Relaxed surfaces of Sr3Rh3Zn (Cmcm)

Miller indices refer to the conventional cell with roughly a = 4.4 Å, b = 11.1 Å, c = 13.9 Å. A slab's termination, or an adsorbate's site, needn't be the most stable one. Unless it was free, the lattice is the bulk crystal's, which may come from another functional.

A (010) slab (12 Rh, 12 Sr and 4 Zn atoms), relaxed in RPBE with the first 10 atoms held:
28
Lattice="4.4522 0 0 0 14.0707 0 0 0 27.2695" pbc="T T F"
Rh 2.226 1.213 11.553
Rh 2.226 5.822 11.553
Rh 2.226 3.518 12.884
Sr 2.226 8.532 13.321
Sr 2.226 12.574 13.321
Sr 0 1.497 13.949
Sr 0 5.538 13.949
Rh 0 10.553 14.386
Rh 0 8.249 15.716
Rh 0 12.857 15.716
Sr 0 8.531 7.938
Sr 0 12.575 7.938
Rh 2.226 10.553 8.888
Rh 2.226 8.239 10.181
Rh 2.226 12.867 10.181
Sr 0 3.518 10.65
Zn 0 0.03 10.869
Zn 0 7.005 10.869
Sr 0 10.553 11.016
Sr 2.226 3.518 16.253
Zn 2.226 7.066 16.401
Zn 2.226 14.04 16.401
Sr 2.226 10.553 16.619
Rh 0 1.203 17.088
Rh 0 5.832 17.088
Rh 0 3.518 18.381
Sr 2.226 1.496 19.332
Sr 2.226 5.539 19.332

A (010) slab (12 Rh, 12 Sr and 4 Zn atoms), relaxed in RPBE with the first 14 atoms held:
28
Lattice="4.4522 0 0 0 14.0707 0 0 0 27.2695" pbc="T T F"
Sr 0 8.531 6.688
Sr 0 12.575 6.688
Rh 2.226 10.553 7.638
Rh 2.226 8.239 8.931
Rh 2.226 12.867 8.931
Sr 0 3.518 9.4
Zn 0 0.03 9.619
Zn 0 7.005 9.619
Sr 0 10.553 9.766
Rh 2.226 1.213 10.303
Rh 2.226 5.822 10.303
Rh 2.226 3.518 11.634
Sr 2.226 8.532 12.071
Sr 2.226 12.574 12.071
Sr 0 1.479 12.649
Sr 0 5.557 12.649
Rh 0 10.553 13.267
Rh 0 8.261 14.494
Rh 0 12.845 14.494
Sr 2.226 3.518 14.969
Zn 2.226 7.063 15.135
Zn 2.226 14.043 15.135
Sr 2.226 10.553 15.436
Rh 0 1.206 15.815
Rh 0 5.829 15.815
Rh 0 3.518 17.108
Sr 2.226 1.498 18.061
Sr 2.226 5.537 18.061

A (010) slab with O added as an adsorbate (1 O, 24 Rh, 24 Sr and 8 Zn atoms), relaxed in RPBE with the first 28 atoms held:
57
Lattice="8.9044 0 0 0 14.0707 0 0 0 27.2695" pbc="T T F"
Sr 0 8.531 6.688
Sr 4.452 8.531 6.688
Sr 0 12.575 6.688
Sr 4.452 12.575 6.688
Rh 2.226 10.553 7.638
Rh 6.678 10.553 7.638
Rh 2.226 8.239 8.931
Rh 6.678 8.239 8.931
Rh 2.226 12.867 8.931
Rh 6.678 12.867 8.931
Sr 0 3.518 9.4
Sr 4.452 3.518 9.4
Zn 0 0.03 9.619
Zn 4.452 0.03 9.619
Zn 0 7.005 9.619
Zn 4.452 7.005 9.619
Sr 0 10.553 9.766
Sr 4.452 10.553 9.766
Rh 2.226 1.213 10.303
Rh 6.678 1.213 10.303
Rh 2.226 5.822 10.303
Rh 6.678 5.822 10.303
Rh 2.226 3.518 11.634
Rh 6.678 3.518 11.634
Sr 2.226 8.532 12.071
Sr 6.678 8.532 12.071
Sr 2.226 12.574 12.071
Sr 6.678 12.574 12.071
Sr 4.442 1.469 12.637
Sr 4.442 5.566 12.637
Sr 0.008 1.481 12.654
Sr 0.008 5.555 12.654
Rh 0.018 10.553 13.28
Rh 4.449 10.553 13.278
Rh 8.9 8.237 14.463
Rh 4.452 8.26 14.494
Rh 4.452 12.846 14.494
Rh 8.9 12.869 14.463
Sr 6.633 3.518 14.906
Sr 2.246 3.518 14.981
Zn 6.686 7.052 15.107
Zn 6.686 14.054 15.107
Zn 2.219 7.056 15.169
Zn 2.219 14.05 15.169
Sr 2.227 10.553 15.433
Sr 6.683 10.553 15.426
Rh 4.46 1.212 15.8
Rh 8.898 1.238 15.84
Rh 4.46 5.823 15.8
Rh 8.898 5.797 15.84
Rh 0.058 3.518 17.105
Rh 4.56 3.518 17.068
Sr 6.697 1.473 17.996
Sr 6.697 5.562 17.996
Sr 2.313 1.597 18.219
Sr 2.313 5.438 18.219
O 1.047 3.518 18.83

A (010) slab with O added as an adsorbate (1 O, 24 Rh, 24 Sr and 8 Zn atoms), relaxed in RPBE with the first 28 atoms held:
57
Lattice="8.9044 0 0 0 14.0707 0 0 0 27.2695" pbc="T T F"
Sr 0 8.531 6.688
Sr 4.452 8.531 6.688
Sr 0 12.575 6.688
Sr 4.452 12.575 6.688
Rh 2.226 10.553 7.638
Rh 6.678 10.553 7.638
Rh 2.226 8.239 8.931
Rh 6.678 8.239 8.931
Rh 2.226 12.867 8.931
Rh 6.678 12.867 8.931
Sr 0 3.518 9.4
Sr 4.452 3.518 9.4
Zn 0 0.03 9.619
Zn 4.452 0.03 9.619
Zn 0 7.005 9.619
Zn 4.452 7.005 9.619
Sr 0 10.553 9.766
Sr 4.452 10.553 9.766
Rh 2.226 1.213 10.303
Rh 6.678 1.213 10.303
Rh 2.226 5.822 10.303
Rh 6.678 5.822 10.303
Rh 2.226 3.518 11.634
Rh 6.678 3.518 11.634
Sr 2.226 8.532 12.071
Sr 6.678 8.532 12.071
Sr 2.226 12.574 12.071
Sr 6.678 12.574 12.071
Sr 4.452 1.477 12.632
Sr 0 1.489 12.657
Sr 0 5.544 12.664
Sr 4.452 5.551 12.65
Rh 0 10.563 13.255
Rh 4.452 10.576 13.327
Rh 4.452 8.235 14.372
Rh 0 8.271 14.48
Rh 0 12.835 14.502
Rh 4.452 12.88 14.456
Sr 2.265 3.499 15.013
Sr 6.64 3.499 15.013
Zn 2.217 7.068 15.131
Zn 6.688 7.068 15.131
Zn 2.213 14.032 15.144
Zn 6.691 14.032 15.144
Sr 2.206 10.554 15.434
Sr 6.698 10.554 15.434
Rh 0 1.223 15.781
Rh 0 5.819 15.815
Rh 4.452 1.01 15.97
Rh 4.452 5.966 15.97
Rh 0 3.508 17.086
Rh 4.452 3.609 17.071
O 4.452 1.673 17.988
Sr 2.186 5.577 18.078
Sr 6.718 5.577 18.078
Sr 2.149 1.452 18.162
Sr 6.756 1.452 18.162

A (010) slab with O2H added as an adsorbate (1 H, 2 O, 24 Rh, 24 Sr and 8 Zn atoms), relaxed in RPBE with the first 28 atoms held:
59
Lattice="8.9044 0 0 0 14.0707 0 0 0 27.2695" pbc="T T F"
Sr 0 8.531 6.688
Sr 4.452 8.531 6.688
Sr 0 12.575 6.688
Sr 4.452 12.575 6.688
Rh 2.226 10.553 7.638
Rh 6.678 10.553 7.638
Rh 2.226 8.239 8.931
Rh 6.678 8.239 8.931
Rh 2.226 12.867 8.931
Rh 6.678 12.867 8.931
Sr 0 3.518 9.4
Sr 4.452 3.518 9.4
Zn 0 0.03 9.619
Zn 4.452 0.03 9.619
Zn 0 7.005 9.619
Zn 4.452 7.005 9.619
Sr 0 10.553 9.766
Sr 4.452 10.553 9.766
Rh 2.226 1.213 10.303
Rh 6.678 1.213 10.303
Rh 2.226 5.822 10.303
Rh 6.678 5.822 10.303
Rh 2.226 3.518 11.634
Rh 6.678 3.518 11.634
Sr 2.226 8.532 12.071
Sr 6.678 8.532 12.071
Sr 2.226 12.574 12.071
Sr 6.678 12.574 12.071
Sr 0 1.465 12.648
Sr 4.453 1.483 12.634
Sr 8.902 5.563 12.645
Sr 4.454 5.546 12.652
Rh -0.001 10.565 13.262
Rh 4.453 10.552 13.259
Rh 0 8.276 14.491
Rh 4.452 8.283 14.511
Rh 0.001 12.836 14.519
Rh 4.453 12.836 14.494
Sr 2.186 3.499 14.963
Sr 6.715 3.489 14.976
Zn 2.206 7.067 15.137
Zn 6.698 7.067 15.139
Zn 2.234 14.06 15.121
Zn 6.674 14.059 15.126
Sr 2.225 10.56 15.437
Sr 6.679 10.558 15.437
Rh 4.453 1.296 15.697
Rh 0.004 1.2 15.81
Rh 8.903 5.784 15.813
Rh 4.453 5.872 15.77
Rh 4.43 3.598 16.996
Rh 0.01 3.454 17.095
Sr 2.208 5.504 18.042
Sr 6.698 5.488 18.044
Sr 2.447 1.383 18.146
Sr 6.47 1.337 18.196
H 4.611 2.895 19.411
O 4.451 0.902 19.513
O 4.924 2.215 20.101

A (114) slab (24 Rh, 24 Sr and 8 Zn atoms), relaxed in r2SCAN+rVV10:
56
Lattice="5.8833 0 0 0.4373 21.139 0 0 0 24.8677" pbc="T T F"
Sr 1.171 1.37 7.7
Sr 2.846 7.108 7.844
Rh 1.251 4.753 7.921
Rh 6.084 11.495 8.251
Sr 4.233 3.751 8.386
Sr 1.673 14.334 8.352
Rh 4.038 0.569 8.583
Zn 5.941 9.033 8.603
Sr 3.158 10.859 8.712
Zn 3.127 19.63 8.735
Rh 1.816 17.495 8.995
Rh 5.696 6.549 9.074
Sr 4.639 16.528 9.152
Rh 4.878 13.435 9.333
Sr 6.001 19.688 10.27
Rh 5.333 1.686 10.398
Rh 4.333 8.404 10.455
Sr 1.263 4.132 10.711
Zn 4.282 5.907 11.054
Sr 6.016 11.199 11.133
Rh 3.103 18.558 11.056
Sr 2.614 0.704 11.224
Zn 1.611 16.47 11.225
Rh 6.015 14.464 11.316
Sr 1.486 7.694 11.374
Rh 4.165 3.461 11.746
Sr 3.045 13.36 11.822
Rh 3.232 10.22 11.858
Sr 4.419 16.554 13.046
Rh 4.232 19.693 13.01
Rh 2.861 5.314 13.121
Sr 5.541 1.081 13.494
Sr 4.412 8.071 13.644
Zn 5.853 13.443 13.643
Rh 1.448 15.45 13.552
Sr 1.448 18.715 13.734
Zn 2.744 2.868 13.813
Rh 4.361 11.355 13.812
Sr 5.763 4.642 14.157
Rh 2.693 0.371 14.412
Rh 1.694 7.089 14.47
Sr 1.462 10.226 14.597
Rh 2.586 16.479 15.535
Sr 2.825 13.385 15.716
Rh 1.33 2.225 15.793
Rh 5.648 12.419 15.872
Zn 4.336 10.284 16.133
Sr 4.305 19.055 16.156
Rh 2.988 8.206 16.285
Zn 1.523 20.88 16.264
Sr 2.793 5.024 16.481
Sr 5.79 15.579 16.516
Rh 1.379 18.418 16.616
Rh 5.775 4.022 16.947
Sr 4.18 1.666 17.024
Sr 5.855 7.405 17.168

A (110) slab (18 Rh, 18 Sr and 6 Zn atoms), relaxed in r2SCAN+rVV10:
42
Lattice="5.8833 0 0 0 13.7593 0 0 0 27.436" pbc="T T F"
Sr 0.027 3.345 7.655
Zn 0.014 6.72 8.013
Sr 2.95 8.227 8.638
Sr 2.922 12.584 8.632
Rh 3.317 3.245 8.973
Rh 4.386 5.516 9.492
Rh 4.535 1.133 9.598
Rh 5.848 8.18 9.967
Rh 1.173 10.463 10.05
Rh 5.775 12.67 10.06
Sr 1.471 5.384 10.591
Sr 1.523 1.493 10.712
Sr 4.253 10.39 11.496
Zn 4.357 6.879 11.638
Zn 4.327 0.024 11.838
Sr 4.403 3.415 11.775
Sr 1.285 8.386 12.698
Sr 1.261 12.298 12.79
Rh 1.671 3.452 13.089
Rh 2.89 5.696 13.396
Rh 2.856 1.214 13.581
Rh 4.17 8.093 13.855
Rh 4.137 12.576 14.04
Rh 5.356 10.331 14.347
Sr 5.765 5.418 14.646
Sr 5.741 1.507 14.738
Zn 2.7 6.904 15.598
Sr 2.623 10.295 15.661
Zn 2.669 -0.001 15.798
Sr 2.773 3.51 15.94
Sr 5.503 8.372 16.723
Sr 5.556 12.263 16.845
Rh 5.853 3.583 17.386
Rh 1.252 5.791 17.376
Rh 1.178 1.301 17.469
Rh 2.491 8.012 17.838
Rh 2.64 12.395 17.944
Rh 3.709 10.125 18.463
Sr 4.076 1.347 18.798
Sr 4.105 5.704 18.804
Zn 1.129 13.6 19.423
Sr 1.116 10.225 19.781

A (134) slab (30 Rh, 30 Sr and 10 Zn atoms), relaxed in r2SCAN+rVV10:
70
Lattice="8.4734 0 0 -3.7813 17.7052 0 0 0 25.8642" pbc="T T F"
Sr 1.667 14.806 7.686
Sr -0.24 2.138 7.92
Rh 4.466 14.52 8.208
Sr 0.159 8.144 8.488
Sr -1.786 16.928 8.546
Rh 3.083 2.188 8.741
Rh 3.835 16.91 8.664
Zn 5.232 3.537 8.761
Rh 7.364 4.858 8.912
Sr 2.041 4.964 8.94
Zn 3.323 12.452 8.903
Rh 2.983 7.988 8.998
Sr 5.122 9.8 9.405
Rh 2.108 10.38 9.561
Sr -1.843 13.265 9.79
Sr 5.155 0.393 10.043
Rh 1.162 12.851 10.129
Rh 0.374 15.266 10.487
Sr 5.132 6.305 10.57
Rh 8.308 0.396 10.743
Rh -0.319 6.263 10.82
Zn -0.036 10.69 10.779
Zn 1.841 1.859 10.854
Sr 3.395 15.047 10.927
Rh 3.946 3.317 10.955
Sr 7.18 3.245 11.338
Rh -1.274 8.58 11.349
Sr 2.001 8.08 11.707
Rh -2.143 11.073 12.144
Sr 3.224 11.498 12.132
Sr -1.934 16.365 12.334
Rh 1.18 16.34 12.736
Rh 5.567 13.398 12.842
Zn 7.073 0.087 12.932
Sr 1.819 4.565 12.867
Zn 5.182 8.94 12.932
Rh 4.797 4.481 13.023
Sr 0.071 13.315 12.997
Rh 0.71 1.54 13.128
Sr 3.825 1.514 13.53
Sr -1.333 6.382 13.732
Rh 4.034 6.807 13.72
Sr -0.11 9.799 14.157
Rh 3.165 9.3 14.515
Sr 3.184 14.635 14.526
Sr 6.969 2.833 14.937
Rh -2.055 14.563 14.909
Rh 2.21 11.617 15.044
Zn 0.05 16.021 15.01
Zn 1.926 7.189 15.085
Rh 2.056 17.484 15.121
Sr 5.232 11.575 15.294
Rh 1.517 2.614 15.377
Rh 0.728 5.029 15.735
Sr -3.264 17.486 15.821
Sr 3.734 4.615 16.075
Rh -0.218 7.499 16.303
Sr 5.242 8.08 16.459
Rh -1.093 9.892 16.867
Sr -0.15 12.916 16.924
Zn 7.041 5.427 16.961
Rh 3 13.022 16.952
Zn 5.132 14.343 17.103
Rh -1.193 15.691 17.123
Rh 6.529 0.969 17.2
Sr 3.677 0.951 17.318
Sr 1.731 9.736 17.376
Rh 5.898 3.359 17.656
Sr 2.131 15.742 17.945
Sr 0.224 3.074 18.178

A (011) slab (18 Rh, 18 Sr and 6 Zn atoms), relaxed in r2SCAN+rVV10:
42
Lattice="4.312 0 0 0 17.5835 0 0 0 28.3151" pbc="T T F"
Sr 0 15.962 7.81
Sr 0 10.904 8.486
Sr 0 2.187 8.593
Rh 0 5.079 8.779
Rh 2.156 17.523 9.321
Rh 2.156 14.945 9.773
Zn 2.156 4.699 9.861
Zn 0 13.659 10.079
Rh 2.156 12.317 10.17
Sr 0 7.543 10.42
Rh 2.156 9.801 10.477
Rh 0 4.267 11.223
Sr 0 16.712 11.36
Sr 2.156 2.07 11.853
Sr 0 10.949 12.18
Rh 2.156 8.722 12.83
Sr 2.156 14.004 12.778
Sr 2.156 5.676 13.05
Rh 0 3.371 13.557
Rh 0 0.824 13.936
Zn 0 8.25 14.158
Zn 2.156 17.042 14.158
Rh 0 15.676 14.379
Rh 0 13.128 14.758
Sr 2.156 10.824 15.265
Sr 2.156 2.496 15.537
Rh 2.156 7.777 15.485
Sr 0 5.551 16.135
Sr 2.156 14.43 16.462
Sr 0 17.371 16.955
Rh 0 12.232 17.092
Rh 2.156 6.699 17.838
Sr 0 8.957 17.895
Rh 2.156 4.183 18.145
Zn 0 2.84 18.236
Rh 2.156 1.555 18.542
Zn 2.156 11.8 18.454
Rh 2.156 16.56 18.994
Rh 0 11.42 19.536
Sr 0 14.312 19.722
Sr 0 5.596 19.829
Sr 0 0.537 20.505

A (001) slab (6 Rh, 6 Sr and 2 Zn atoms), relaxed in r2SCAN+rVV10 with the first 5 atoms held:
14
Lattice="4.312 0 0 2.156 5.474 0 0 0 27.1781" pbc="T T F"
Sr 4.312 0.041 12.598
Rh 4.312 3.424 12.598
Sr 2.156 2.405 14.58
Rh 4.312 4.744 14.847
Zn 0 0 16.038
Sr 4.312 3.071 7.565
Rh 2.156 0.709 8.158
Zn 2.156 5.446 9.16
Rh 4.312 4.677 10.349
Sr 2.156 2.399 10.581
Rh 2.156 0.653 17.163
Sr 4.312 3.089 17.566
Rh 2.156 2.049 19.257
Sr 4.312 0.063 19.656

A (130) slab (24 Rh, 24 Sr and 8 Zn atoms), relaxed in r2SCAN+rVV10:
56
Lattice="8.4734 0 0 0 13.7593 0 0 0 25.4282" pbc="T T F"
Sr 7.192 8.093 7.971
Sr 7.192 12.547 7.971
Sr 1.622 3.44 8.142
Rh 4.105 8.053 8.057
Rh 4.105 12.586 8.057
Sr 2.11 10.32 8.314
Rh 7.426 3.44 8.612
Zn 1.965 6.906 8.723
Zn 1.965 13.733 8.723
Rh 5.032 10.32 8.78
Sr 5.085 1.522 8.986
Sr 5.085 5.357 8.986
Rh 8.307 1.178 9.474
Rh 8.307 5.702 9.474
Rh 0.634 8.124 10.465
Rh 0.634 12.515 10.465
Sr 3.897 8.332 10.923
Sr 3.897 12.307 10.923
Rh 4.111 3.44 11.131
Sr 7.033 10.32 11.172
Zn 7.046 6.881 11.336
Zn 7.046 13.758 11.336
Sr 7.122 3.44 11.437
Rh 1.56 10.32 11.357
Sr 1.822 1.505 11.752
Sr 1.822 5.375 11.752
Rh 4.951 1.214 12.16
Rh 4.951 5.665 12.16
Rh 5.903 8.094 13.269
Rh 5.903 12.545 13.269
Sr 0.559 8.384 13.677
Sr 0.559 12.255 13.677
Sr 3.732 10.32 13.991
Zn 3.808 0.001 14.092
Rh 0.82 3.44 14.071
Zn 3.808 6.878 14.092
Sr 3.821 3.44 14.256
Rh 6.743 10.32 14.297
Sr 6.957 1.452 14.505
Sr 6.957 5.427 14.505
Rh 1.746 1.244 14.963
Rh 1.746 5.636 14.963
Rh 2.547 8.058 15.954
Rh 2.547 12.581 15.954
Sr 5.769 8.402 16.442
Sr 5.769 12.237 16.442
Rh 5.822 3.44 16.648
Zn 0.416 0.026 16.705
Zn 0.416 6.853 16.705
Rh 3.428 10.32 16.816
Sr 0.271 3.44 17.114
Sr 0.758 10.32 17.286
Rh 6.749 1.174 17.371
Rh 6.749 5.706 17.371
Sr 3.662 1.213 17.457
Sr 3.662 5.667 17.457

A (113) slab (48 Rh, 48 Sr and 16 Zn atoms), relaxed in r2SCAN+rVV10:
112
Lattice="11.7666 0 0 -1.1429 18.2807 0 0 0 27.4788" pbc="T T F"
Zn -0.092 5.064 7.784
Sr 4.384 0.023 8.339
Sr 10.259 0.001 8.324
Rh 10.322 3.147 8.473
Rh 4.487 3.184 8.504
Rh 1.748 15.479 8.624
Rh 7.63 15.486 8.628
Sr 1.497 2.286 8.774
Sr 7.333 2.301 8.779
Sr 10.359 11.14 8.889
Sr 4.485 11.157 8.885
Sr 4.717 14.935 9.211
Sr 10.6 14.923 9.214
Sr 2.932 5.673 9.277
Sr 8.734 5.668 9.29
Rh 2.922 8.849 9.283
Rh 8.779 8.835 9.267
Zn 1.627 13.108 9.368
Zn 7.516 13.112 9.365
Rh 0.55 17.55 9.429
Rh 6.433 17.564 9.435
Sr 0.025 7.897 9.798
Sr 5.892 7.934 9.843
Rh -0.098 4.597 10.222
Rh 1.43 10.737 10.21
Rh 7.314 10.74 10.208
Rh 5.788 4.582 10.293
Zn 4.302 2.541 10.817
Zn 10.185 2.545 10.851
Rh 2.838 0.54 11.272
Rh 8.73 0.556 11.271
Rh 0.034 12.741 11.306
Rh 5.919 12.758 11.305
Sr 1.703 15.607 11.523
Sr 7.586 15.609 11.519
Sr 10.512 17.85 11.894
Sr 4.628 17.855 11.896
Rh 1.092 6.019 11.958
Rh 6.961 6.04 11.957
Sr 2.873 8.544 12.123
Sr 8.77 8.548 12.111
Zn -0.022 10.344 12.243
Zn 5.867 10.362 12.242
Sr 3.067 12.179 12.309
Sr 8.951 12.181 12.313
Rh 4.81 14.773 12.411
Rh 10.688 14.763 12.408
Sr 1.266 2.935 12.506
Sr 7.148 2.937 12.499
Sr 4.236 5.167 12.935
Sr 10.124 5.174 12.932
Rh -0.135 7.947 13.114
Rh 5.749 7.965 13.119
Rh 4.18 1.937 13.264
Rh 10.06 1.932 13.28
Zn 1.584 18.186 13.736
Zn 7.46 18.165 13.743
Rh 0.127 16.139 14.199
Rh 6.007 16.134 14.214
Rh 4.438 10.106 14.36
Rh 10.321 10.124 14.365
Sr 0.062 12.897 14.546
Sr 5.95 12.904 14.544
Sr 3.039 15.134 14.98
Sr 8.92 15.136 14.973
Rh 5.376 3.298 15.068
Rh 11.265 3.308 15.071
Sr 1.235 5.89 15.166
Sr 7.119 5.892 15.17
Zn 4.319 7.709 15.236
Zn 10.209 7.727 15.235
Sr 1.416 9.524 15.368
Sr 7.313 9.527 15.355
Rh 3.225 12.031 15.521
Rh 9.094 12.052 15.521
Sr 5.559 0.216 15.583
Sr 11.442 0.221 15.585
Sr 2.601 2.462 15.96
Sr 8.483 2.464 15.956
Rh 4.268 5.313 16.174
Rh 10.152 5.33 16.173
Rh 1.457 17.515 16.208
Rh 7.348 17.531 16.207
Zn 0.001 15.526 16.628
Zn 5.885 15.53 16.662
Rh 4.399 13.489 17.186
Rh 2.872 7.331 17.27
Rh 8.756 7.334 17.269
Rh 10.284 13.474 17.257
Sr 4.294 10.137 17.636
Sr 10.162 10.174 17.681
Rh 3.753 0.507 18.044
Rh 9.637 0.521 18.05
Zn 2.67 4.959 18.114
Zn 8.559 4.963 18.111
Rh 1.408 9.236 18.212
Rh 7.265 9.222 18.196
Sr 1.453 12.403 18.189
Sr 7.255 12.398 18.202
Sr 5.47 3.136 18.268
Sr 11.353 3.148 18.265
Sr -0.172 6.931 18.59
Sr 5.702 6.914 18.593
Sr 2.854 15.77 18.7
Sr 8.69 15.785 18.704
Rh 2.556 2.585 18.851
Rh 8.438 2.592 18.855
Rh -0.135 14.924 19.005
Rh 5.699 14.887 18.975
Sr 5.803 18.048 19.14
Sr -0.073 18.07 19.155
Zn 10.279 13.007 19.694

A (021) slab (18 Rh, 18 Sr and 6 Zn atoms), relaxed in r2SCAN+rVV10 with the first 17 atoms held:
42
Lattice="4.312 0 0 2.156 14.8083 0 0 0 30.428" pbc="T T F"
Sr 2.156 4.513 12.555
Zn 4.312 10.439 12.786
Sr 4.312 1.557 13.017
Rh 2.156 9.602 13.905
Sr 4.312 7.228 14.02
Sr 2.156 12.684 14.482
Rh 2.156 0.093 14.696
Rh 2.156 2.671 15.092
Zn 4.312 4.047 15.329
Rh 2.156 5.424 15.567
Rh 2.156 8.001 15.963
Sr 4.312 10.219 16.177
Sr 4.312 0.866 16.639
Rh 4.312 13.3 16.754
Sr 4.312 6.537 17.642
Zn 2.156 12.463 17.873
Sr 2.156 3.581 18.103
Zn 2.156 8.228 7.992
Sr 4.312 14.563 8.083
Sr 2.156 5.054 8.775
Rh 4.312 7.54 8.989
Sr 4.312 10.746 9.132
Rh 2.156 12.952 9.659
Rh 4.312 0.682 10.087
Zn 2.156 2.047 10.304
Rh 4.312 3.369 10.432
Rh 4.312 5.871 10.846
Sr 2.156 8.235 11.123
Sr 4.312 13.624 11.602
Rh 2.156 11.283 11.655
Sr 2.156 9.254 19.045
Rh 4.312 11.621 19.005
Sr 4.312 14.672 19.623
Rh 4.312 2.324 19.698
Rh 4.312 4.757 20.272
Zn 2.156 6.029 20.389
Rh 4.312 7.411 20.581
Rh 4.312 9.946 20.998
Sr 2.156 12.121 21.423
Rh 4.312 0.622 21.465
Sr 2.156 2.854 21.865
Sr 2.156 8.339 22.583

A (112) slab (18 Rh, 18 Sr and 6 Zn atoms), relaxed in r2SCAN+rVV10 with the first 17 atoms held:
42
Lattice="5.8833 0 0 -2.723 15.9281 0 0 0 25.5605" pbc="T T F"
Sr -1.275 15.734 10.929
Zn 0 5.943 11.166
Zn 1.58 13.907 11.166
Sr -1.448 12.08 11.402
Rh 2.697 9.547 11.815
Rh 4.414 4.038 12.067
Rh 1.469 11.733 12.53
Sr 4.342 0.943 12.912
Sr 1.448 3.228 12.925
Sr 2.855 6.636 12.872
Sr -0.038 8.922 12.886
Rh 0.111 14.06 13.268
Rh -0.111 5.827 13.73
Rh 1.606 0.318 13.983
Sr 3.028 13.712 14.395
Zn 4.303 3.922 14.631
Zn 0 11.886 14.631
Zn 1.507 7.968 7.806
Sr 0.19 14.305 7.776
Zn 3.156 15.92 7.918
Rh -1.291 11.915 8.534
Rh 0.178 6.145 8.745
Rh 3.025 13.835 9.142
Sr 0.098 2.983 9.25
Sr -1.408 8.766 9.206
Sr 1.599 11.101 9.25
Sr 3.056 5.302 9.296
Rh 4.392 0.207 9.877
Rh 1.515 7.874 10.284
Rh 3.273 2.438 10.458
Sr 2.804 10.035 14.829
Rh 2.786 1.995 15.441
Rh 0.982 7.478 15.374
Rh -0.145 9.695 15.894
Sr 1.215 4.57 16.433
Sr 4.183 6.905 16.544
Sr -0.035 14.632 16.526
Sr 5.686 1.141 16.565
Rh -1.44 11.81 16.622
Rh 4.057 3.662 16.999
Rh 2.928 13.721 17.278
Sr 1.336 11.339 17.932

A (131) slab (48 Rh, 48 Sr and 16 Zn atoms), relaxed in r2SCAN+rVV10:
112
Lattice="14.4192 0 0 -3.8684 16.4995 0 0 0 26.3209" pbc="T T F"
Zn 0.092 0.043 8.019
Sr 3.33 0.891 8.137
Sr 0.254 4.901 8.247
Sr 1.342 9.109 8.191
Sr -1.823 13.367 8.387
Rh 2.768 3.534 8.538
Rh 0.633 11.733 8.576
Sr 7.117 4.969 8.718
Rh 6.387 7.914 8.843
Sr 5.127 13.205 8.76
Rh 4.401 16.116 8.851
Rh 0.626 2.179 9.115
Rh -1.467 10.404 9.068
Zn 6.594 1.425 9.246
Sr 3.825 6.284 9.189
Zn 4.638 9.693 9.235
Sr 1.846 14.493 9.21
Sr 9.947 2.117 9.412
Rh 12.664 0.74 9.527
Rh 10.746 9.134 9.511
Sr 7.982 10.406 9.452
Sr 11.188 6.022 9.61
Rh 4.893 3.21 9.83
Rh 2.85 11.441 9.794
Sr 9.121 14.198 9.754
Rh 8.713 7.587 9.873
Rh 6.676 15.787 10.017
Zn 13.127 3.05 10.475
Zn 11.169 11.369 10.548
Rh 1.328 6.7 10.723
Rh -0.611 14.923 10.862
Rh 7.139 2.972 11.17
Sr -1.119 8.492 11.218
Rh 5.15 11.236 11.164
Sr 0.804 0.22 11.264
Sr 2.013 3.806 11.301
Rh -0.799 5.381 11.344
Sr 0.008 12.009 11.326
Rh -2.762 13.653 11.516
Sr 6.012 8.07 11.664
Sr 4.054 16.304 11.676
Zn 5.292 4.675 11.84
Zn 3.313 12.901 11.839
Sr 4.462 1.086 11.948
Sr 2.557 9.346 11.936
Rh 11.336 3.933 11.959
Rh 9.355 12.195 12.067
Sr 8.581 5.475 12.31
Rh 3.451 6.39 12.329
Sr 11.767 0.722 12.433
Rh 9.268 2.534 12.411
Sr 9.841 8.984 12.379
Rh 7.279 10.793 12.442
Sr 6.58 13.723 12.427
Rh 1.488 14.603 12.366
Zn 11.87 6.154 13.104
Zn 9.876 14.409 13.217
Rh 1.928 1.529 13.91
Sr -0.571 3.342 13.888
Sr 0.747 6.84 13.894
Rh 0.048 9.77 13.879
Sr -2.514 11.579 13.941
Rh 5.839 5.96 13.955
Rh 3.877 14.173 13.992
Sr -1.253 15.088 14.01
Rh 12.392 8.368 14.254
Rh 14.279 0.131 14.362
Sr 6.734 2.977 14.373
Sr 4.77 11.217 14.385
Zn 4.014 7.662 14.482
Zn 2.035 15.888 14.481
Sr 3.273 4.259 14.645
Sr 1.315 12.493 14.657
Rh 10.089 6.91 14.805
Sr 9.183 0.258 15.02
Sr 7.319 8.554 14.995
Rh 8.126 15.182 14.977
Sr 10.392 3.843 15.057
Sr 8.446 12.071 15.103
Rh 4.057 1.092 15.151
Rh 2.177 9.327 15.157
Rh 7.938 5.64 15.459
Rh 5.999 13.863 15.598
Zn 12.488 1.014 15.846
Zn 10.577 9.194 15.773
Rh 0.652 4.776 16.304
Rh -1.386 12.976 16.448
Rh 6.303 0.853 16.49
Rh 4.477 9.122 16.527
Sr 12.625 6.365 16.567
Sr 10.559 14.541 16.71
Rh 12.95 3.324 16.794
Rh 11.001 11.429 16.809
Sr 1.248 1.947 16.909
Sr -0.654 10.158 16.869
Zn 4.602 2.639 17.075
Sr 5.481 6.07 17.111
Zn 2.69 10.87 17.086
Sr 3.502 14.279 17.132
Rh 10.57 1.885 17.206
Rh 8.794 10.159 17.253
Rh 2.926 4.447 17.47
Rh 0.94 12.649 17.477
Sr 2.2 7.358 17.561
Sr 0.211 15.594 17.603
Rh 6.694 8.83 17.745
Rh 8.427 0.53 17.783
Sr 9.15 7.196 17.934
Sr 5.985 11.454 18.13
Sr 7.073 15.662 18.074
Sr 7.866 3.172 18.184
Zn 11.104 4.02 18.302
